Relaxed structures: amorphous Si62La17Ti16Y5 oxide

A learned potential made each cell by melting and quenching, and DFT then relaxed it at 0 K.

A cell of the glass, with its volume free (La6O64Si21Ti5Y2), relaxed in r2SCAN+rVV10:
98
Lattice="10.9786 0 0 0 10.9786 0 0 0 10.9786" pbc="T T T"
O 5.156 4.171 0.242
O 10.653 2.782 0.319
O 2.944 2.985 0.296
O 10.679 7.129 0.355
O 5.974 7.121 0.623
Ti 3.426 4.621 0.698
O 8.156 8.579 0.66
O 5.172 10.05 0.91
O 9.968 10.875 0.901
Si 7.568 7.061 0.974
O 5.812 1.71 1.068
O 1.786 5.933 1.157
Si 8.831 9.888 1.434
O 8.436 3.212 1.513
O 7.557 10.922 1.62
Si 5.941 0.228 1.714
Si 10.031 3.426 1.665
Si 0.305 6.275 1.677
O 2.109 0.249 1.935
O 10.397 4.977 1.971
O 7.684 6.414 2.424
La 6.48 3.95 2.455
O 3.844 4.489 2.494
O 0.215 7.361 2.874
O 9.221 9.2 2.871
O 10.471 2.563 2.978
O 5.418 0.115 3.232
O 3.004 8.942 3.293
Si 2.17 10.364 3.255
Si 10.574 8.67 3.635
O 2 2.877 3.669
O 0.655 9.872 3.728
Si 3.423 3.583 3.777
O 4.628 2.516 3.861
O 7.138 1.941 4.03
Si 0.48 2.807 4.225
Si 5.664 1.339 4.284
O 4.866 6.951 4.383
O 2.746 0.26 4.505
O 6.275 4.899 4.575
La 7.793 7.213 4.741
Ti 3.618 8.175 4.827
O 0.235 4.208 4.946
O 3.57 4.62 5
O 10.008 8.289 5.085
O 0.222 1.548 5.24
Si 4.927 5.5 5.18
O 9.009 5.492 5.548
O 7.192 9.768 5.459
La 8.638 0.8 5.61
O 5.471 0.779 5.777
O 4.543 9.288 5.838
O 2.5 7.153 5.886
Ti 1.862 0.838 5.968
Si 10.348 4.908 6.137
Si 5.827 10.216 6.247
O 2.665 2.291 6.738
O 0.349 6.102 6.704
O 4.968 5.795 6.771
O 1.53 10.451 6.943
O 7.232 7.067 7.045
Si 1.932 6.236 7.127
O 7.853 2.045 7.204
La 0.113 8.63 7.199
O 10.286 3.796 7.343
O 9.458 10.343 7.448
O 2.502 4.817 7.55
Si 6.309 5.903 7.666
O 6.041 10.197 7.82
O 6.894 4.436 7.88
Si 2.661 3.269 8.026
Si 7.426 3.009 8.4
O 1.856 7.284 8.364
O 4.056 3.132 8.832
La 7.396 8.794 8.796
O 9.608 7.537 8.904
O 1.412 2.883 9.002
Si 9.877 10.782 8.98
Ti 10.552 3.396 9.099
O 5.916 6.538 9.11
O 10.281 1.35 9.243
O 8.662 3.307 9.442
O 0.172 9.877 9.434
O 6.473 2.238 9.515
O 10.63 5.162 9.705
O 4.811 8.71 9.821
O 8.438 10.63 9.763
O 4.028 0.59 10.113
Si 9.748 6.463 10.076
Ti 4.779 2.418 10.35
Si 5.025 7.139 10.297
Y 1.782 7.651 10.44
O 3.642 6.379 10.546
Si 4.15 10.029 10.63
O 8.306 6.165 10.786
La 1.293 0.8 10.894
Y 8.441 1.585 10.907
O 2.639 9.53 10.881

A cell of the glass, with its volume free (La6O68Si22Ti6Y2), relaxed in r2SCAN+rVV10:
104
Lattice="11.2193 0 0 0 11.2193 0 0 0 11.2193" pbc="T T T"
O 6.789 9.596 0.048
O 2.474 8.627 0.25
Si 1.298 9.667 0.201
O 10.494 0.443 0.275
O 1.119 2.209 0.297
La 8.802 7.842 0.503
Si 3.968 8.228 0.595
O 6.69 3.139 0.731
O 9.336 5.562 0.72
O 3.919 4.209 0.799
O 9.654 3.172 1.056
O 0.916 4.542 1.309
O 3.896 6.901 1.468
O 4.583 9.448 1.519
Si 6.13 10.04 1.516
O 6.715 6.765 1.622
O 5.963 0.406 1.716
O 0.915 10.202 1.739
Si 10.609 10.906 1.688
O 9.545 9.725 1.861
Y 5.794 4.559 2.064
O 3.315 1.063 2.231
Ti 10.325 4.33 2.395
Si 4.857 1.087 2.729
O 6.999 9.311 2.661
La 2.6 3.346 2.806
O 10.454 0.517 3.1
O 5.283 2.607 3.134
Si 3.713 6.771 3.099
O 10.829 5.977 3.224
Ti 6.629 7.446 3.238
O 0.177 3.004 3.324
O 3.982 5.216 3.314
O 8.859 4.069 3.521
O 2.331 7.498 3.541
La 2.656 10.29 3.746
O 4.892 7.682 3.775
O 6.792 5.58 3.946
O 8.349 7.732 4.048
O 4.762 0.206 4.122
Si 11.188 1.618 4.13
Y 9.198 9.778 4.062
Ti 0.739 6.778 4.349
O 0.064 8.637 4.341
O 1.413 0.98 4.52
Si 7.994 4.76 4.683
O 1.703 5.09 4.857
O 8.213 0.184 5.11
O 3.642 3.309 5.278
O 10.247 1.868 5.444
O 8.899 5.784 5.634
Si 8.464 7.347 5.635
La 5.541 1.997 5.657
O 7.343 3.78 5.8
Si 2.515 4.204 5.974
Si 9.394 0.608 6.11
O 1.997 9.458 6.056
O 10.601 10.712 6.057
O 0.394 6.968 6.227
O 9.394 8.48 6.24
O 7.006 7.607 6.264
Ti 0.051 8.809 6.323
O 1.467 3.25 6.779
O 4.57 9.554 6.868
La 1.494 0.932 7.207
O 3.992 1.09 7.2
O 2.951 5.229 7.211
Si 3.027 9.167 7.303
O 6.287 0.197 7.426
O 8.846 0.875 7.614
O 9.605 3.85 7.562
O 5.162 6.55 7.601
Ti 7.961 4.177 7.668
Si 6.63 7.154 7.777
Si 4.648 10.937 7.849
La 0.309 5.04 7.925
O 6.883 2.635 7.997
O 2.888 7.713 7.979
O 7.599 5.926 8.169
Si 3.692 6.318 8.164
O 0.159 9.046 8.171
Si 7.372 1.068 8.263
O 2.882 10.432 8.307
O 6.737 8.406 8.818
O 0.297 1.427 9.079
O 0.554 6.712 9.356
Si 10.946 8.073 9.41
O 5.132 10.525 9.4
O 9.365 7.814 9.608
O 3.823 5.784 9.685
O 4.917 3.383 9.761
O 7.275 1.064 9.878
O 8.185 3.931 9.938
Si 5.886 9.219 9.916
O 2.157 4 10.04
O 10.816 4.12 10.212
Ti 6.627 2.795 10.279
Si 3.746 4.315 10.417
O 4.842 8.112 10.481
Si 0.544 1.001 10.58
O 1.639 11.007 10.623
O 0.007 8.872 10.866
Si 9.366 4.199 11.042
Si 0.944 3.778 11.111

A cell of the glass, with its volume free (La6O66Si22Ti5Y2), relaxed in r2SCAN+rVV10:
101
Lattice="11.1156 0 0 0 11.1156 0 0 0 11.1156" pbc="T T T"
O 5.554 8.765 0.093
O 4.253 3.352 0.336
O 8.659 3.278 0.543
Si 1.682 9.317 0.479
O 4.826 0.122 0.643
O 1.989 2.013 0.699
Si 10.188 2.69 0.724
O 7.679 7.535 0.704
Ti 8.484 5.683 0.81
La 6.218 1.901 1.029
O 9.985 6.548 1.214
O 1.601 7.854 1.243
O 10.164 1.153 1.293
Si 3.128 2.91 1.415
O 6.642 5.269 1.36
O 10.026 9.606 1.403
O 1.302 10.563 1.489
O 10.882 3.772 1.676
Si 10.81 10.899 1.873
O 2.403 4.115 2.268
O 3.686 8.918 2.324
La 5.784 7.606 2.497
Si 2.68 7.661 2.51
O 3.985 2.167 2.577
O 3.63 6.394 2.682
Si 6.871 4.696 2.855
O 8.503 4.934 2.943
O 6.553 3.144 3.045
O 6.409 0.431 3.218
Ti 0.798 3.745 3.193
La 10.047 8.242 3.224
O 7.71 9.069 3.219
O 0.634 1.951 3.287
La 3.808 11.036 3.293
O 10.756 10.819 3.556
O 5.993 5.605 3.833
O 1.717 7.841 3.825
Si 6.816 10.159 3.977
Y 3.974 4.431 4.056
O 10.827 4.872 4.174
Si 10.76 1.18 4.343
O 9.285 1.748 4.426
Si 9.287 5.285 4.367
O 5.409 9.425 4.359
O 9.074 6.826 4.655
O 1.941 3.519 4.878
O 2.553 10.089 5.021
La 7.161 2.071 5.107
Si 1.956 8.615 5.275
O 7.53 10.715 5.371
O 4.967 3.076 5.48
O 8.462 4.382 5.488
O 0.454 1.359 5.74
O 3.99 5.534 5.847
O 0.424 8.408 5.787
Si 1.483 2.58 6.144
O 5.162 0.705 6.183
O 2.963 8.018 6.392
O 9.578 9.708 6.457
Si 4.425 2.084 6.644
O 2.823 1.832 6.662
Si 8.039 9.973 6.72
O 7.104 8.662 6.857
La 4.537 9.719 6.944
Si 8.596 4.877 7.07
Si 10.801 8.888 7.148
O 1.648 5.908 7.2
O 0.751 3.42 7.319
O 10.118 5.336 7.258
O 7.498 6.039 7.318
Ti 3.466 6.288 7.251
O 5.121 7.384 7.692
Si 0.512 4.961 7.825
Si 6.718 7.354 7.8
O 0.709 9.973 7.845
O 8.219 3.558 7.933
O 7.781 10.956 7.972
O 4.883 2.56 8.12
O 10.273 7.918 8.283
O 3.951 5.214 8.797
O 4.874 10.293 9.138
O 7.218 7.728 9.287
Si 0.343 10.498 9.326
O 0.487 5.248 9.409
O 9.933 10.978 9.441
Si 8.327 0.029 9.507
O 2.494 2.962 9.46
Ti 4.243 3.635 9.468
O 1.345 0.568 9.721
Ti 7.964 3.447 9.774
O 7.867 1.476 10.037
O 6.301 3.652 10.078
Y 10.625 6.902 10.146
O 8.743 5.353 10.179
Si 1.428 2.099 10.276
O 10.986 2.617 10.407
O 0.583 9.211 10.367
O 7.749 9.989 10.495
Si 7.089 8.513 10.681
Si 4.583 10.045 10.687
O 3.061 9.493 10.831

A cell of the glass, with its volume free (La5O63Si21Ti6Y), relaxed in r2SCAN+rVV10:
96
Lattice="10.9211 0 0 0 10.9211 0 0 0 10.9211" pbc="T T T"
O 7.595 2.819 0.045
O 7.109 5.305 0.036
O 4.566 5.353 0.208
O 10.349 5.278 0.283
Ti 5.9 3.789 0.479
O 2.254 2.9 0.592
Si 3.101 5.799 0.804
Si 7.162 8.28 0.824
Y 9.062 1.151 0.982
Si 5.359 10.504 1.033
O 8.723 8.029 1.115
O 6.868 9.886 1.108
La 1.817 9.78 1.428
O 10.319 10.273 1.432
O 3.397 7.255 1.475
O 5.17 0.965 1.806
O 6.159 7.458 1.844
O 4.429 9.412 1.83
O 8.798 4.091 1.989
Si 9.821 8.846 2.026
Si 2.276 3.322 2.116
O 2.451 4.957 2.053
O 0.214 7.908 2.184
O 6.117 3.633 2.264
Si 4.665 7.87 2.302
O 0.799 2.929 2.721
Si 7.612 3.334 2.837
La 10.453 5.668 2.836
O 2.832 0.274 2.916
O 7.925 1.746 2.867
O 3.535 2.764 2.926
Si 4.138 1.244 3.084
O 9.066 9.125 3.411
O 4.444 7.615 3.858
O 8.658 6.15 4.042
Si 0.495 2.834 4.35
O 7.477 3.841 4.405
O 4.897 1.051 4.489
O 0.968 4.405 4.638
O 9.9 2.576 4.728
O 3.477 5.298 4.817
Si 7.61 5.4 4.982
O 6.085 5.976 5.029
Si 4.566 6.486 5.034
Si 9.302 9.413 4.982
O 1.399 1.745 5.112
O 9.775 0.017 5.21
O 1.913 9.23 5.244
La 7.713 1.492 5.394
O 7.761 9.277 5.527
Si 2.033 5.234 5.573
O 1.303 6.664 5.571
O 10.32 8.361 5.643
La 3.086 0.147 5.888
Si 0.981 8.202 6.025
O 4.027 7.168 6.393
Ti 10.841 1.255 6.466
O 8.144 5.294 6.51
O 2.193 4.474 6.984
Si 7.139 9.449 7.025
O 6.51 0.023 7.062
O 10.906 3.009 7.138
O 1.103 0.331 7.3
O 7.061 3.005 7.312
O 6.06 8.31 7.355
O 9.201 1.001 7.503
O 1.112 8.265 7.647
Si 4.489 8.05 7.661
Si 7.572 4.471 7.778
O 3.705 9.446 7.771
Si 1.048 3.842 7.977
O 8.366 9.25 8.065
O 3.87 1.002 8.23
O 6.312 5.327 8.428
O 0.375 5.12 8.711
Ti 9.249 10.648 8.783
La 6.25 1.478 8.961
O 8.665 4.375 8.991
O 4.351 7.18 9.023
O 1.718 2.865 9.067
Si 0.846 8.689 9.176
Ti 3.333 10.662 9.286
O 10.791 9.957 9.409
Ti 5.754 6.343 9.802
O 0.062 7.464 9.909
O 2.211 9.048 9.993
O 8.166 0.349 10.075
Si 0.443 5.918 10.094
O 6.716 7.846 10.261
Si 1.367 2.08 10.431
O 4.994 2.745 10.386
O 4.871 10.595 10.406
O 2.078 0.601 10.473
O 1.986 5.88 10.601
O 10.72 2.035 10.826
Ti 8.651 4.365 10.805

A cell of the glass, with its volume free (La6O66Si21Ti6Y2), relaxed in r2SCAN+rVV10:
101
Lattice="11.2565 0 0 0 11.2565 0 0 0 11.2565" pbc="T T T"
La 4.314 4.09 0.021
Si 0.828 5.167 0.027
O 4.236 6.842 0.627
O 6.602 8.248 0.585
O 2.284 8.555 0.61
O 9.669 8.505 0.681
O 11.019 10.815 0.698
O 3.774 1.81 0.835
O 10.813 5.885 0.815
O 1.809 4.207 0.912
Si 9.767 0.7 0.999
Si 5.116 1.016 1.261
O 8.461 11.084 1.316
Si 3.058 7.524 1.587
La 1.446 1.75 1.77
O 8.621 6.859 2.093
O 6.057 1.964 2.195
O 4.922 10.886 2.158
O 4.142 4.416 2.268
O 2.074 6.463 2.301
Ti 10.373 6.924 2.321
La 7.752 9.244 2.322
O 10.252 1.382 2.444
O 3.781 8.315 2.773
Ti 2.595 4.745 2.933
O 2.563 0.331 3.068
O 11.026 8.436 3.216
O 1.576 3.297 3.445
Si 3.992 11.111 3.518
Si 6.299 1.704 3.776
O 10.332 5.862 3.808
O 7.706 0.931 4.032
O 5.914 8.034 4.124
Ti 9.756 0.866 4.23
Si 4.328 8.36 4.279
O 4.955 0.917 4.363
O 6.132 3.107 4.497
O 8.002 4.861 4.491
O 9.824 10.301 4.456
O 8.357 7.524 4.645
Si 11.035 9.137 4.669
O 4.062 9.92 4.655
O 3.18 4.844 4.785
Si 9.054 6.034 4.78
O 0.178 1.26 4.852
O 7.244 9.843 5.083
O 1.06 10.028 5.087
Si 6.726 4.319 5.307
Si 7.047 8.251 5.321
O 5.656 5.532 5.399
O 3.723 7.342 5.366
Si 4.074 5.792 5.719
Si 1.002 0.199 5.876
O 2.43 0.914 5.911
La 1.488 3.37 5.858
O 10.91 8.062 5.88
O 9.189 1.228 6.023
O 0.937 5.605 5.952
Ti 7.869 0.005 6.136
O 9.552 5.918 6.331
O 6.496 1.075 6.617
Si 11.098 6.583 6.555
Y 4.319 0.452 6.73
O 7.104 3.909 6.825
O 6.695 7.76 6.766
O 3.79 2.855 7.067
O 0.339 0.21 7.328
O 3.955 5.478 7.322
O 10.813 3.403 7.621
O 4.374 9.722 7.599
O 8.522 10.265 7.551
Ti 6.505 2.449 8.015
Si 3.965 4.025 8.157
La 6.872 6.056 8.215
O 11.169 6.497 8.182
La 10.121 1.329 8.663
Ti 10.479 4.844 8.666
O 5.211 1.108 8.782
O 7.891 2.104 8.887
O 5.48 3.914 8.866
Si 4.136 9.051 9.016
Si 8.234 9.59 9.014
O 2.663 8.407 9.193
O 8.829 5.255 9.342
O 8.208 8.001 9.276
O 2.994 4.072 9.42
O 5.153 7.822 9.526
O 6.862 10.305 9.455
O 9.485 10.243 9.894
Si 5.621 11.227 9.87
O 0.124 4.287 10.135
O 4.355 10.233 10.149
O 0.327 8.79 10.198
Si 1.713 8.017 10.421
O 1.641 6.41 10.604
O 6.387 5.927 10.719
O 10.011 1.707 11.045
Si 5.579 7.311 11.045
Si 10.466 9.578 11.042
Y 8.571 6.687 11.081
O 6.017 0.724 11.23

A cell of the glass, with its volume free (La6O66Si22Ti5Y2), relaxed in r2SCAN+rVV10:
101
Lattice="11.217 0 0 0 11.217 0 0 0 11.217" pbc="T T T"
Si 4.874 3.153 0.121
O 8.577 4.35 0.113
O 6.965 10.982 0.245
O 1.529 6.727 0.264
O 3.303 2.975 0.56
Si 2.915 7.525 0.679
O 8.753 1.717 0.811
O 4.117 6.484 1.076
O 5.904 3.73 1.212
Si 7.877 0.515 1.364
O 1.149 2.032 1.809
O 10.616 3.967 1.822
Si 2.518 2.995 1.937
O 8.751 10.479 1.906
O 2.7 8.448 1.993
La 8.178 3.628 2.28
O 7.291 5.977 2.252
O 2.112 4.481 2.44
O 6.946 1.182 2.511
O 10.362 8.643 2.534
O 4.596 11.051 2.898
O 3.38 2.32 3.106
Ti 0.236 4.691 3.096
O 0.747 6.504 3.081
O 7.809 8.412 3.055
Y 2.671 10.313 3.141
Y 3.664 6.167 3.219
Si 9.041 9.467 3.157
Si 0.378 1.696 3.263
O 10.005 1.727 3.407
Si 7.062 7.023 3.456
Si 5.83 0.579 3.578
Si 0.027 7.828 3.621
O 1.048 0.386 3.867
O 5.533 7.213 3.917
O 9.779 4.931 4.03
O 4.635 4.498 4.19
O 1.201 8.794 4.245
O 0.815 3.034 4.272
O 5.469 1.924 4.409
Si 4.238 2.962 4.362
O 9.421 10.136 4.525
O 6.678 10.742 4.456
O 7.772 6.429 4.842
O 10.258 7.4 4.838
Si 9.348 6.089 5.083
O 3.16 7.183 5.144
Si 2.176 8.394 5.512
O 3.179 2.839 5.605
O 3.048 9.791 5.597
La 9.912 0.78 5.663
Si 1.617 3.181 5.76
Si 6.661 10.41 6.058
O 1.238 4.676 6.215
La 5.445 6.97 6.416
O 6.673 8.832 6.353
O 5.203 11.021 6.538
O 9.606 5.588 6.582
O 7.866 0.137 6.653
O 1.01 1.993 6.683
O 1.234 7.978 6.728
O 6.308 2.389 6.828
O 8.961 2.922 6.789
Si 3.849 10.314 7
O 7.202 4.933 7.282
Ti 1.454 6.246 7.285
Si 8.81 4.41 7.382
O 0.208 10.931 7.412
O 2.838 0.174 7.66
O 3.146 6.135 7.71
Si 1.355 0.821 7.825
Si 6.185 3.682 7.758
O 4.715 4.347 7.78
O 4.206 8.936 7.8
Ti 7.607 1.585 8.009
O 9.356 1.237 8.81
O 9.075 9.477 8.831
O 9.42 4.524 8.875
O 0.645 6.458 8.881
Ti 10.194 10.802 8.933
O 6.707 0.366 8.986
O 7.024 3.097 9.038
Si 3.999 5.26 8.999
O 5.001 6.585 9.205
O 1.017 1.383 9.278
Ti 4.803 8.621 9.673
O 2.541 4.939 9.785
O 4.722 10.413 10.115
O 4.857 4.332 10.209
Si 1.211 5.751 10.235
Si 5.862 0.286 10.337
Si 9.526 5.204 10.351
O 9.024 6.715 10.493
O 3.272 8.318 10.543
O 6.368 8.273 10.573
La 10.64 2.157 10.749
O 11.139 4.82 10.662
O 10.423 10.812 10.693
O 5.267 1.689 10.81
La 8.666 8.939 10.94
La 6.401 5.915 11.214
